Relaxed structures: amorphous Si91Al9 oxynitride with 45% N

A learned potential made each cell by melting and quenching, and DFT then relaxed it at 0 K.

A cell of the glass, with its volume free (Al4N28O34Si35), relaxed in r2SCAN+rVV10:
101
Lattice="10.7333 0 0 0 10.7333 0 0 0 10.7333" pbc="T T T"
Si 9.608 7.255 0.112
Si 3.13 10.342 0.19
O 8.668 3.406 0.338
Si 0.673 1.445 0.403
O 2.287 0.982 0.506
O 2.887 6.993 0.507
Si 4.295 7.763 0.607
Si 7.818 4.763 0.782
Si 2.265 5.525 0.858
Si 9.347 10.089 1.046
O 9.737 8.52 1.098
N 9.085 5.955 1.182
N 0.053 0.182 1.328
O 0.561 2.771 1.376
O 3.61 4.735 1.377
N 4.027 9.342 1.357
O 5.294 6.803 1.477
O 1.048 5.734 1.863
N 6.386 4.256 2.013
Si 4.923 5.328 2.159
O 8.23 10.296 2.258
O 8.954 1.978 2.48
Si 10.274 5.751 2.562
Si 10.274 2.887 2.688
Al 1.139 0.364 2.769
Si 5.886 2.839 2.935
Si 3.463 9.413 2.982
N 2.896 0.226 3.252
Si 8.225 0.817 3.297
N 4.317 2.771 3.346
N 9.971 4.335 3.341
N 2.468 8.103 3.406
O 10.321 7.033 3.611
N 6.728 1.538 3.686
N 4.377 5.752 3.746
N 0.463 1.847 3.864
O 0.353 9.958 3.914
Si 3.554 1.511 4.19
Al 0.758 8.205 4.171
Si 3.6 7.202 4.28
O 4.689 8.606 4.281
O 2.005 4.389 4.478
N 8.935 0.445 4.853
Si 10.627 0.525 4.933
Si 1.157 3.067 4.97
Si 3.487 4.903 4.984
O 4.619 0.689 5.132
Si 6.19 0.931 5.242
N 2.479 2.066 5.448
O 6.71 7.365 5.403
Si 5.744 8.703 5.598
N 6.727 10.065 5.595
N 3.136 6.46 5.743
O 8.94 8.537 5.847
Si 8.222 7.103 5.894
O 4.236 3.904 6.035
N 1.095 8.219 6.019
O 0.032 3.42 6.057
Si 8.382 10.107 6.084
N 0.468 0.324 6.448
O 6.739 1.879 6.42
Si 3.344 2.696 6.744
N 8.703 5.847 6.791
Si 1.938 6.972 6.869
Si 0.656 9.538 6.929
Al 10.24 4.798 6.952
O 4.867 8.487 6.958
N 0.961 5.765 7.504
O 4.122 1.533 7.554
N 8.796 10.321 7.74
Si 6.939 2.417 7.938
O 2.513 3.464 7.907
O 6.311 3.911 7.912
O 6.157 6.537 8.092
O 2.492 7.664 8.296
Si 5.53 8.034 8.401
N 8.524 2.296 8.473
O 0.48 9.25 8.494
O 6.685 9.131 8.555
Al 8.332 5.987 8.691
Si 9.263 0.792 8.937
N 9.869 4.688 8.938
Si 5.888 5.112 8.928
Si 8.234 9.227 9.045
Si 4.56 1.424 9.109
O 6.158 1.527 9.062
O 4.309 5.075 9.206
Si 0.663 5.524 9.169
Si 3.128 3.951 9.334
Si 1.406 8.224 9.397
N 8.647 7.635 9.464
Si 9.442 3.171 9.634
N 10.547 1.786 9.703
O 4.166 0.013 9.755
O 4.779 7.993 9.816
O 3.908 2.654 9.942
N 7.111 5.256 10.049
N 1.837 4.689 10.136
N 0.434 6.989 10.065
N 8.729 10.418 10.196
O 2.048 9.29 10.395

A cell of the glass, with its volume free (Al3N27O34Si35), relaxed in r2SCAN+rVV10:
99
Lattice="10.6146 0 0 0 10.6146 0 0 0 10.6146" pbc="T T T"
O 6.556 8.569 0.042
Si 0.071 7.27 0.223
Si 5.255 9.522 0.202
Si 8.072 8.488 0.444
Si 8.384 3.216 0.478
O 5.839 5.426 0.471
N 9.629 2.042 0.659
Si 4.196 5.349 0.719
N 1.055 8.642 0.67
O 8.591 10.112 0.771
Si 6.047 3.853 0.979
N 1.008 0.439 1.384
N 4.403 3.762 1.414
Si 0.472 2.037 1.713
O 1.839 2.943 1.7
O 10.288 6.607 1.664
O 4.775 9.909 1.67
O 3.591 6.419 1.793
N 7.532 3.66 1.973
O 8.137 8.119 2.008
Si 1.229 9.58 2.227
Si 3.223 3.263 2.547
O 8.126 1.069 2.835
Al 8.542 9.948 2.775
O 10.365 9.128 2.934
Al 4.093 0.078 3.103
Si 7.506 2.464 3.147
Si 10.47 7.356 3.104
O 10.457 2.571 3.151
Si 2.927 6.232 3.304
N 2.52 9.676 3.319
N 3.899 1.977 3.371
O 2.877 4.609 3.485
N 1.486 7.183 3.488
Al 7.637 7.629 3.658
O 6.242 6.694 4.003
N 9.293 7.052 4.214
N 7.618 9.35 4.181
Si 2.346 8.396 4.433
N 5.28 0.285 4.541
N 6.644 2.883 4.535
N 3.65 7.215 4.59
Si 5.048 1.95 4.655
O 0.54 0.846 4.832
Si 10.575 2.362 4.766
Si 5.269 7.161 5.208
Si 6.464 9.914 5.235
O 8.794 4.826 5.263
O 9.056 2.347 5.367
O 0.798 3.49 5.599
Si 7.907 3.49 5.63
Si 9.472 6.274 5.66
N 1.402 8.964 5.814
O 5.677 8.588 5.856
O 4.397 2.602 6.005
N 0.545 6.249 6.178
Si 0.638 10.518 6.155
O 5.526 6.067 6.407
O 7.16 0.184 6.453
Si 0.747 4.644 6.77
O 9.764 10.51 6.801
O 8.714 6.866 7.011
Si 1.144 7.698 6.954
O 1.522 0.837 7.145
N 7.359 3.864 7.173
Si 6.159 5.106 7.506
Si 8.313 10.541 7.529
Si 4.645 2.724 7.581
O 3.789 10.14 7.6
N 2.086 4.761 7.812
N 10.028 4.428 7.866
O 5.819 1.748 8.006
O 0.005 8.267 7.964
O 4.914 4.241 8.058
N 2.524 7.579 8.081
O 8.038 9.06 8.136
Si 2.737 0.7 8.184
Si 9.084 7.863 8.293
Si 8.382 4.581 8.396
N 3.297 2.281 8.55
O 7.157 5.719 8.659
Si 3.285 9.014 8.727
Si 2.264 6.104 8.934
N 8.132 0.932 8.98
Si 2.554 3.71 9.106
Si 6.537 1.443 9.398
Si 10.611 4.55 9.496
N 2.379 10.294 9.485
O 10.431 10.583 9.597
O 1.094 3.355 9.812
N 0.742 6.097 9.8
N 3.265 5.129 9.939
O 4.284 8.553 9.897
N 9.157 7.67 10.039
O 5.62 0.308 10.084
N 8.994 4.391 10.057
Si 9.183 0.671 10.311
N 6.802 2.774 10.439
Si 1.089 10.16 10.496

A cell of the glass, with its volume free (Al4N28O34Si35), relaxed in r2SCAN+rVV10:
101
Lattice="11.0401 0 0 0 11.0401 0 0 0 11.0401" pbc="T T T"
O 3.882 2.225 0.066
O 10.286 1.303 0.186
O 10.11 7.266 0.208
O 10.567 4.729 0.367
Si 9.38 5.772 0.546
O 7.223 8.005 0.643
O 8.297 10.461 0.632
Si 9.205 0.634 1.183
O 4.143 5.121 1.164
Al 3.897 1.433 1.602
Si 7.845 9.181 1.563
N 2.38 0.391 1.817
N 8.524 1.993 2.042
N 5.607 1.03 2.19
N 8.775 5.719 2.237
Si 2.507 9.814 2.342
N 9.269 8.602 2.398
N 4.095 9.431 2.479
N 10.042 0.152 2.622
O 6.544 3.718 2.564
N 1.076 9.026 2.591
Si 6.911 2.005 2.708
O 0.519 2.27 2.664
Al 4.943 5.03 2.669
O 6.808 9.682 2.685
Si 5.347 10.417 2.917
Si 10.648 9.655 3.034
Si 1.74 1.248 3.128
Si 10.038 1.827 3.059
O 3.095 2.409 3.052
O 6.258 6.108 3.08
Si 9.296 7.105 3.066
Si 7.433 5.027 3.169
N 4.141 4.602 4.222
N 7.159 1.827 4.449
N 9.881 2.694 4.517
Si 3.156 3.261 4.459
O 5.236 10.883 4.525
N 1.621 0.546 4.62
N 9.704 6.82 4.625
N 10.285 9.529 4.724
O 1.619 3.675 4.758
N 7.788 4.572 4.927
Si 8.323 2.823 5.198
O 3.117 6.83 5.229
Si 6.422 0.53 5.36
Si 0.226 3.269 5.462
Si 4.143 5.657 5.541
O 7.485 10.35 5.512
O 3.818 2.404 5.646
Si 10.381 8.081 5.576
Al 9.318 5.452 5.726
O 2.489 9.195 5.677
Si 9.04 10.088 5.778
O 5.67 6.152 5.937
Si 2.011 10.706 5.97
O 10.683 4.58 6.164
O 0.662 7.458 6.247
O 9.517 0.477 6.341
Si 2.271 7.737 6.253
Si 6.8 5.129 6.461
O 0.56 2.165 6.589
N 9.153 8.624 6.695
O 3.266 0.175 6.912
N 5.859 1.212 6.882
Si 4.137 1.487 6.941
N 8.298 2.771 6.883
O 3.588 4.938 6.925
Si 10.833 0.875 7.191
N 8.174 5.917 7.251
N 0.781 10.534 7.302
N 6.01 4.002 7.527
Si 6.792 2.428 7.657
O 2.808 7.395 7.751
Si 8.333 7.727 7.827
Si 4.363 4.066 8.02
N 3.811 2.481 8.313
Si 9.084 2.625 8.473
N 10.261 1.42 8.689
O 9.761 6.99 8.686
N 9.799 4.088 8.887
Si 8.901 5.475 8.869
N 7.206 8.059 8.918
Si 0.641 9.908 8.917
O 7.563 2.25 9.106
O 1.203 5.655 9.174
Si 2.07 7.007 9.155
N 1.066 8.325 9.446
O 10.086 9.545 9.439
O 3.878 4.465 9.63
O 1.209 0.054 9.886
Si 3.07 2.748 9.861
Al 0.341 4.333 9.893
Si 10.488 8.008 9.869
Si 0.326 1.417 10.031
N 1.376 2.791 10.003
O 5.624 6.333 10.342
Si 7.019 7.162 10.295
N 8.14 5.77 10.373
O 3.126 6.87 10.383
Si 4.21 5.757 10.747

A cell of the glass, with its volume free (Al3N29O35Si37), relaxed in r2SCAN+rVV10:
104
Lattice="10.9945 0 0 0 10.9945 0 0 0 10.9945" pbc="T T T"
O 3.341 3.204 0.039
O 10.457 9.386 0.012
O 0.482 1.364 0.267
O 9.532 5.269 0.522
O 5.412 0.343 0.556
Si 1.641 0.266 0.73
N 6.314 6.844 0.686
Si 9.986 1.743 0.83
Al 5.975 8.69 0.779
N 4.129 9.039 0.78
O 5.333 4.419 1.3
Al 3.068 7.71 1.4
O 9.402 0.254 1.471
O 2.918 0.87 1.458
Si 4.088 3.405 1.493
Si 10.492 9.842 1.564
Si 4.477 0.678 1.818
O 0.677 4.664 1.874
Si 10.229 5.402 1.936
Si 5.514 5.916 1.874
O 0.962 10.37 1.904
O 4 6.421 2.048
O 4.909 2.187 2.15
O 10.225 2.518 2.174
O 6.819 9.537 2.199
O 10.511 6.92 2.347
O 2.954 3.715 2.611
Al 8.355 10.381 2.701
O 2.149 7.982 2.876
N 9.727 9.233 2.917
N 9.2 4.694 3.122
Si 1.579 4.3 3.18
O 4.743 10.816 3.165
N 6.317 5.966 3.392
Si 9.948 3.212 3.597
Si 9.884 7.708 3.635
Si 6.135 10.161 3.651
Si 7.943 5.539 3.911
O 1.834 5.628 4.027
O 8.425 7.101 3.995
N 7.478 0.134 4.068
Si 2.504 7.105 4.182
N 0.544 3.375 4.264
O 8.945 2.332 4.418
Si 5.689 7.118 4.521
N 6.023 8.859 4.664
N 4.065 6.89 4.82
O 10.639 7.339 5.017
Si 8.085 1.212 5.243
N 7.739 4.779 5.434
N 1.995 7.608 5.803
Si 0.936 3.481 5.939
N 6.83 1.946 6.073
O 2.435 2.787 6.093
O 9.354 0.656 6.208
Si 6.906 3.523 6.23
Si 0.601 6.792 6.223
N 6.241 7.022 6.161
Si 3.569 7.384 6.425
Si 6.009 8.69 6.386
N 0.688 5.092 6.583
Si 7.278 5.876 6.707
N 4.362 8.889 6.841
O 4.081 0.783 6.918
O 8.638 6.55 7.212
N 0.002 2.829 7.288
Si 3.245 2.119 7.358
N 6.29 4.608 7.405
Si 10.046 1.366 7.519
O 6.993 9.305 7.524
Si 3.806 10.298 7.604
N 3.637 6.187 7.714
O 0.123 7.281 7.736
O 2.18 10.234 7.706
Si 4.77 4.854 8.132
O 8.722 2.023 8.231
Si 0.279 4.434 8.151
N 4.007 3.357 8.267
Si 9.682 6.88 8.394
N 10.795 0.085 8.551
N 2.214 1.759 8.759
Si 1.497 0.177 8.868
N 9.922 5.146 8.987
O 6.787 7.061 9.003
N 9.108 8.422 9.029
Si 7.371 8.602 8.989
Si 2.639 6.243 9.151
N 4.362 10.252 9.222
N 1.751 4.681 9.25
O 6.545 1.187 9.48
Si 2.777 3.236 9.512
Si 8.134 1.491 9.619
Si 9.865 9.924 9.559
O 4.966 5.352 9.703
O 8.738 0.029 9.977
Si 5.758 10.837 10.045
O 7.443 4.78 10.108
Si 6.385 6.018 10.216
N 2.655 7.556 10.184
Si 8.996 4.383 10.29
Si 3.324 9.254 10.294
N 6.705 9.441 10.268
N 1.959 10.374 10.332
N 8.969 2.614 10.716

A cell of the glass, with its volume free (Al4N28O34Si35), relaxed in r2SCAN+rVV10:
101
Lattice="10.6285 0 0 0 10.6285 0 0 0 10.6285" pbc="T T T"
Si 9.832 0.817 0.141
N 5.825 1.498 0.122
Si 5.85 4.547 0.192
O 0.507 1.758 0.319
Si 6.1 8.937 0.346
O 3.127 2.34 0.489
O 4.789 9.823 0.587
O 0.476 4.724 0.751
O 9.152 8.153 0.776
N 2.349 10.464 0.948
Si 1.92 1.489 1.142
N 5.129 5.801 1.096
N 2.801 7.701 1.156
N 6.733 3.61 1.376
N 9.282 0.252 1.678
Si 6.083 2.056 1.704
O 6.539 8.133 1.662
Si 3.71 6.368 1.898
Si 9.696 9.152 1.92
O 2.511 5.33 2.166
Si 2.281 9.216 2.162
Si 0.875 5.245 2.251
Si 6.167 6.647 2.282
O 10.484 6.497 2.468
N 1.899 2.113 2.689
N 0.629 9.321 2.679
N 7.641 5.918 2.777
N 7.021 1.169 2.858
N 4.81 2.05 2.922
Si 8.681 1.066 3.055
Al 7.661 4.029 3.054
N 4.716 6.814 3.238
Si 9.069 6.743 3.288
N 9.037 8.462 3.407
O 0.593 4.349 3.511
N 3.328 9.278 3.523
Si 3.308 2.363 3.563
N 9.173 2.611 3.634
Al 0.44 2.663 3.643
Si 6.096 1.937 4.145
Si 10.279 9.419 4.136
Si 3.921 7.857 4.298
O 9.254 0.153 4.393
O 6.689 3.412 4.42
O 3.448 3.674 4.59
O 9.32 6.018 4.749
O 3.268 1.17 4.797
O 2.643 6.864 4.805
Al 4.373 10.314 4.762
N 0.668 1.572 5.111
N 5.804 0.855 5.421
N 4.915 8.649 5.425
O 0.528 9.097 5.395
Al 9.595 1.817 5.586
O 7.597 7.605 5.784
Si 2.05 1.283 5.946
Si 2.992 3.966 6.104
Si 1.737 6.483 6.082
N 1.487 4.842 6.239
Si 8.748 6.531 6.161
Si 6.211 8.212 6.402
O 2.386 10.465 6.651
Si 6.712 0.528 6.804
O 8.253 1.314 6.774
Si 1.405 9.197 6.77
O 10.186 6.871 6.892
N 2.393 2.595 6.97
O 8.034 5.502 7.145
O 6.811 9.572 7.077
N 1.874 7.648 7.229
N 10.153 2.825 7.332
O 3.929 4.696 7.253
Si 1.022 3.595 7.462
O 5.668 7.076 7.453
O 0.275 9.361 7.911
Si 8.808 2.292 8.165
Si 0.099 7.731 8.24
O 6.319 1.059 8.294
O 7.66 3.397 8.399
Si 8.014 4.951 8.65
Si 3.388 4.632 8.835
O 9.121 7.902 8.833
N 1.638 4.344 8.94
Si 5.514 6.664 8.985
O 3.739 0.759 9.292
O 9.532 5.065 9.308
O 3.733 6.267 9.326
O 2.934 8.895 9.403
N 6.66 5.513 9.553
N 0.918 6.931 9.63
N 8.662 1.463 9.667
N 4.596 3.75 9.714
Si 7.031 0.802 9.757
O 5.552 7.981 9.82
Si 0.441 5.261 9.865
Si 8.887 8.959 10.011
Si 4.34 2.085 10.078
Si 2.493 7.493 10.084
O 10.156 9.997 10.112
N 7.375 9.796 10.209
Si 3.459 10.141 10.324

A cell of the glass, with its volume free (Al3N27O34Si35), relaxed in r2SCAN+rVV10:
99
Lattice="10.5755 0 0 0 10.5755 0 0 0 10.5755" pbc="T T T"
O 1.507 2.093 0.227
N 4.618 3.912 0.154
O 9.504 5.66 0.247
N 6.952 2.346 0.346
O 6.995 5.039 0.252
Si 8.667 2.251 0.544
N 9.454 0.752 0.88
Si 6.151 3.788 0.932
Si 3.438 4.885 0.957
O 3.431 9.346 1.268
Si 6.376 9.851 1.365
O 0.291 7.406 1.611
N 4.212 6.228 1.676
Si 9.751 6.268 1.726
N 5.657 8.342 1.746
O 5.387 0.539 1.793
Si 1.868 2.383 1.756
O 8.692 3.28 1.806
Si 3.976 7.919 1.948
N 2.602 3.904 2.124
Si 3.916 0.017 2.242
O 8.268 6.748 2.202
N 7.829 9.339 2.208
O 2.779 1.138 2.297
Si 9.249 10.386 2.349
Si 7.063 7.755 2.536
O 0.524 2.446 2.701
N 5.735 4.071 2.65
Si 9.792 3.427 2.945
N 10.245 5.078 2.891
Al 0.978 8.21 2.964
Si 5.088 5.662 3.093
N 0.148 9.896 3.151
N 2.83 7.976 3.327
O 8.658 0.785 3.507
O 6.187 6.76 3.617
Si 2.851 4.078 3.829
O 4.336 10.057 3.773
Si 5.398 3.127 4.094
O 3.758 5.4 4.058
N 3.663 2.692 4.43
Si 0.179 5.625 4.393
N 0.15 7.268 4.396
N 6.443 1.842 4.51
N 9.21 3.088 4.492
Si 3.361 8.984 4.56
Si 8.225 1.728 4.719
O 1.404 4.38 4.72
Si 0.553 10.483 4.689
O 2.187 10.165 4.872
O 5.534 4.299 5.256
Al 2.857 1.294 5.401
N 0.862 1.46 5.594
Al 0.097 3.286 5.579
O 10.046 5.079 5.858
Si 10.561 7.901 5.945
O 10.458 9.533 5.873
Si 5.737 1.32 6.021
N 3.9 8.523 6.156
N 8.838 1.054 6.28
O 7.408 5.239 6.383
N 6.461 10.398 6.408
N 4.19 0.71 6.482
O 1.417 7.521 6.568
Si 6.215 4.184 6.709
O 6.348 2.576 6.891
Si 8.85 5.642 6.932
N 9.292 7.27 6.918
Si 4.949 9.719 6.901
Si 10.398 1.248 7.048
Si 7.809 0.23 7.347
O 10.414 2.935 7.343
Si 2.773 7.854 7.343
O 3.063 6.422 8.071
O 5.532 4.481 8.16
N 8.153 9.43 8.199
O 5.399 8.852 8.26
Si 9.056 8.069 8.422
O 2.4 9.051 8.411
N 0.3 0.503 8.478
O 3.115 3.764 8.479
N 8.797 4.918 8.497
O 7.524 1.262 8.589
O 0.797 4.863 8.556
Si 10.106 3.843 8.776
Si 2.346 5.168 8.838
O 10.541 8.321 9.006
O 5.006 1.863 9.133
Si 4.597 3.456 9.088
Si 6.815 8.87 9.135
Si 1 9.589 9.08
N 7.767 7.362 9.421
Si 6.398 1.231 9.746
N 9.797 2.651 9.899
Si 8.137 5.738 9.917
Si 0.227 1.104 10.268
N 6.477 10.135 10.274
O 2.42 5.463 10.422
O 1.068 10.195 10.565
